Relaxed crystal structures

Y2FeBr2 (P-3m1), relaxed in r2SCAN+rVV10:
{"group": "P-3m1", "cell": {"a": 3.793, "c": 10.753}, "sites": [["Fe", "1a", 0, 0, 0], ["Y", "2d", "1/3", "2/3", 0.1748], ["Br", "2d", "1/3", "2/3", 0.6492]]}

Y2FeBr2 (P-3m1), no spin, relaxed in r2SCAN+rVV10:
{"group": "P-3m1", "cell": {"a": 3.738, "c": 10.554}, "sites": [["Fe", "1a", 0, 0, 0], ["Y", "2d", "1/3", "2/3", 0.1638], ["Br", "2d", "1/3", "2/3", 0.6522]]}

YPdBr6 (P-1), relaxed in r2SCAN+rVV10:
{"group": "P-1", "cell": {"a": 6.477, "b": 6.502, "c": 7.072, "alpha": 62.83, "beta": 89.79, "gamma": 62.59}, "sites": [["Y", "1a", 0, 0, 0], ["Pd", "1f", 0.5, 0, 0.5], ["Br", "2i", 0.0861, 0.4846, 0.2548], ["Br", "2i", 0.2734, 0.8136, 0.7407], ["Br", "2i", 0.4379, 0.8316, 0.2636]]}

YCu2Br6 (C2/m), relaxed in r2SCAN+rVV10:
{"group": "C2/m", "cell": {"a": 6.869, "b": 11.187, "c": 6.341, "beta": 92.02}, "sites": [["Y", "2a", 0, 0, 0], ["Cu", "4g", 0, 0.3262, 0], ["Br", "4i", 0.3524, 0, 0.7767], ["Br", "8j", 0.1573, 0.1798, 0.2513]]}

Y2CoBr2 (P21/m), relaxed in r2SCAN+rVV10:
{"group": "P2_1/m", "cell": {"a": 6.739, "b": 3.818, "c": 10.645, "beta": 97.31}, "sites": [["Y", "2e", 0.113, 0.25, 0.2966], ["Y", "2e", 0.3501, 0.25, 0.6283], ["Co", "2e", 0.9139, 0.25, 0.5041], ["Br", "2e", 0.1019, 0.25, 0.8671], ["Br", "2e", 0.4625, 0.25, 0.1786]]}

Y2FeBr2 (P21/m), relaxed in r2SCAN+rVV10:
{"group": "P2_1/m", "cell": {"a": 6.55, "b": 3.791, "c": 10.841, "beta": 94.26}, "sites": [["Y", "2e", 0.0964, 0.25, 0.292], ["Y", "2e", 0.3778, 0.25, 0.6346], ["Fe", "2e", 0.8873, 0.25, 0.5083], ["Br", "2e", 0.1075, 0.25, 0.8672], ["Br", "2e", 0.4547, 0.25, 0.1714]]}

YCrBr (P-3m1), relaxed in r2SCAN+rVV10:
{"group": "P-3m1", "cell": {"a": 4.051, "c": 11.065}, "sites": [["Y", "2c", 0, 0, 0.1933], ["Cr", "2d", "1/3", "2/3", 0.0022], ["Br", "2d", "1/3", "2/3", 0.6408]]}

YNi2Br6 (P-31m), relaxed in r2SCAN+rVV10:
{"group": "P-31m", "cell": {"a": 6.584, "c": 6.287}, "sites": [["Y", "1a", 0, 0, 0], ["Ni", "2c", "1/3", "2/3", 0], ["Br", "6k", 0.3537, 0, 0.2421]]}
